Relaxed structures: K5SeCl3

In K5SeCl3, every K atom was replaced by Rb or Cs. Each began in the structure of K5SeCl3, and the atoms and the lattice relaxed within its symmetry.

K5SeCl3 (P-62m), unstable to distortion according to a learned potential, relaxed in LDA (Quantum ESPRESSO):
{"group": "P-62m", "cell": {"a": 9.81, "c": 4.355}, "sites": [["Cl", "3f", 0, 0.5522, 0], ["K", "2c", "1/3", "2/3", 0], ["K", "3g", 0, 0.7753, 0.5], ["Se", "1a", 0, 0, 0]]}

Rb5SeCl3 (P-62m), held on the lattice of K5SeCl3, relaxed in LDA (Quantum ESPRESSO):
{"group": "P-62m", "cell": {"a": 9.81, "c": 4.355}, "sites": [["Cl", "3f", 0, 0.5299, 0], ["Rb", "2c", "1/3", "2/3", 0], ["Rb", "3g", 0, 0.7649, 0.5], ["Se", "1a", 0, 0, 0]]}
